Relaxed structures: P-31m Ta2N(10-10) on P21 HfZrO4(001) [ferroelectric hafnia (100)]

1 cell of Ta2N(10-10) on 1 of HfZrO4(001), with [0001] along [100]; the film is strained by +2.4% and −4.1% in the plane and +0.6% along its normal. The learned potential PET-MAD placed the film on the substrate, for up to three pairs of terminations. DFT then relaxed up to 6 Å on each side of the interface, with the rest of the substrate held and the rest of the film rigid, and the same atoms of each slab alone.

The interface (8 Hf, 9 N, 32 O, 18 Ta and 8 Zr atoms), relaxed in r2SCAN+rVV10:
75
Lattice="5.0394 0 0 0 5.0603 0 0 0 48" pbc="T T F"
O 0.007 1.216 6.941
O 2.485 3.902 7.131
Hf 1.207 2.496 7.87
Hf 3.809 0.032 8.053
O 2.71 1.572 8.737
O 0.101 3.769 8.978
O 0.096 1.246 9.524
O 2.776 4.206 9.866
Zr 3.832 2.51 10.481
Zr 1.189 0.005 10.772
O 2.172 1.769 11.362
O 4.861 3.786 11.796
O 4.843 1.26 12.1
O 2.172 4.335 12.578
Hf 1.163 2.516 13.1
Hf 3.87 5.046 13.436
O 2.861 1.805 13.958
O 0.201 3.782 14.483
O 0.192 1.254 14.653
O 2.894 4.362 15.196
Zr 3.859 2.51 15.726
Zr 1.175 5.04 16.057
O 2.14 1.832 16.587
O 4.842 3.784 17.13
O 4.833 1.252 17.3
O 2.173 4.335 17.825
Hf 1.164 2.516 18.347
Hf 3.871 5.046 18.683
O 2.862 1.805 19.204
O 0.202 3.782 19.73
O 0.193 1.254 19.9
O 2.895 4.362 20.443
Zr 3.86 2.51 20.973
Zr 1.176 5.04 21.303
O 2.141 1.832 21.834
O 4.854 3.786 22.335
O 4.835 1.253 22.59
O 2.196 4.317 23.078
Hf 1.164 2.529 23.603
Hf 3.855 5.056 23.945
O 2.825 1.784 24.502
O 0.165 3.802 24.882
O 0.208 1.26 25.257
O 2.886 4.374 25.778
Zr 3.881 2.539 26.222
Zr 1.197 0.022 26.63
O 2.269 1.738 27.335
O 0.08 3.638 27.38
N 2.239 4.28 28.799
Ta 0.999 2.572 28.897
Ta 3.427 0.858 28.961
Ta 0.953 0.025 30.387
N 4.739 1.736 30.369
Ta 3.426 3.411 30.408
Ta 3.501 0.875 31.94
Ta 0.9 2.572 31.928
N 2.19 4.258 31.982
Ta 0.905 0.042 33.473
N 2.196 1.722 33.454
Ta 3.491 3.405 33.476
Ta 3.46 0.881 35.02
Ta 0.938 2.558 35.02
N 4.722 4.251 35.019
Ta 0.916 0.022 36.545
Ta 3.487 3.414 36.546
N 2.201 1.72 36.57
Ta 3.491 0.891 38.093
Ta 0.908 2.544 38.092
N 2.2 4.249 38.068
Ta 0.937 0.044 39.609
Ta 3.462 3.389 39.612
N 4.721 1.717 39.686
Ta 3.289 0.833 41.025
Ta 1.115 2.603 41.021
N 2.202 4.25 41.177

The strained slab of P-31m Ta2N(10-10) alone (9 N and 18 Ta atoms), relaxed in r2SCAN+rVV10:
27
Lattice="5.0394 0 0 0 5.0603 0 0 0 25.6" pbc="T T F"
N 2.241 4.138 6.624
Ta 3.354 0.686 6.802
Ta 1.128 2.53 6.803
N 4.76 1.608 8.11
Ta 3.495 3.293 8.173
Ta 0.986 4.984 8.173
Ta 3.525 0.773 9.7
Ta 0.957 2.443 9.699
N 2.241 4.138 9.76
N 2.241 1.608 11.241
Ta 3.53 3.296 11.252
Ta 0.951 4.981 11.25
Ta 3.5 0.768 12.8
Ta 0.978 2.445 12.8
N 4.762 4.138 12.799
Ta 3.527 3.301 14.326
Ta 0.956 4.97 14.325
N 2.242 1.608 14.35
N 2.24 4.136 15.848
Ta 3.531 0.778 15.873
Ta 0.949 2.432 15.871
Ta 3.502 3.276 17.392
Ta 0.977 4.992 17.389
N 4.761 1.604 17.465
Ta 3.329 0.72 18.805
Ta 1.155 2.49 18.801
N 2.243 4.137 18.957

The interface (8 Hf, 9 N, 32 O, 18 Ta and 8 Zr atoms), relaxed in r2SCAN+rVV10:
75
Lattice="5.0394 0 0 0 5.0603 0 0 0 48" pbc="T T F"
O 5.006 1.251 6.928
O 2.551 3.938 7.102
Zr 3.819 2.526 7.885
Zr 1.22 0.051 8.036
O 2.286 1.614 8.739
O 4.958 3.786 9.009
O 4.916 1.265 9.532
O 2.312 4.186 9.856
Hf 1.201 2.529 10.463
Hf 3.86 0.02 10.781
O 2.828 1.747 11.357
O 0.189 3.791 11.766
O 0.182 1.266 12.083
O 2.894 4.362 12.569
Zr 3.859 2.51 13.1
Zr 1.175 5.04 13.43
O 2.14 1.832 13.96
O 4.842 3.784 14.503
O 4.833 1.252 14.673
O 2.173 4.335 15.199
Hf 1.164 2.516 15.721
Hf 3.871 5.046 16.056
O 2.862 1.805 16.578
O 0.202 3.782 17.104
O 0.193 1.254 17.273
O 2.895 4.362 17.816
Zr 3.86 2.51 18.347
Zr 1.176 5.04 18.677
O 2.141 1.832 19.207
O 4.843 3.784 19.75
O 4.834 1.252 19.92
O 2.174 4.335 20.445
Hf 1.165 2.516 20.967
Hf 3.872 5.046 21.303
O 2.863 1.805 21.825
O 0.194 3.786 22.314
O 0.19 1.251 22.567
O 2.873 4.334 23.069
Zr 3.86 2.514 23.606
Zr 1.189 5.04 23.933
O 2.182 1.787 24.51
O 4.901 3.773 24.882
O 4.818 1.23 25.291
O 2.198 4.313 25.776
Hf 1.143 2.532 26.218
Hf 3.829 0.018 26.659
O 2.736 1.709 27.305
O 4.96 3.631 27.36
N 2.786 4.258 28.758
Ta 1.576 0.825 28.936
Ta 4.027 2.55 28.872
N 0.277 1.708 30.349
Ta 4.059 0.003 30.361
Ta 1.595 3.38 30.375
Ta 1.516 0.845 31.913
Ta 4.118 2.544 31.903
N 2.826 4.229 31.957
Ta 4.111 0.012 33.447
N 2.82 1.693 33.427
Ta 1.524 3.375 33.447
Ta 1.553 0.854 34.993
Ta 4.075 2.531 34.993
N 0.298 4.221 34.992
N 2.817 1.692 36.543
Ta 1.532 3.39 36.517
Ta 4.103 5.059 36.519
N 2.816 4.223 38.041
Ta 1.524 0.868 38.064
Ta 4.107 2.522 38.066
Ta 4.078 0.023 39.585
Ta 1.553 3.368 39.582
N 0.297 1.695 39.658
Ta 1.731 0.809 40.994
Ta 3.905 2.579 40.998
N 2.818 4.223 41.15
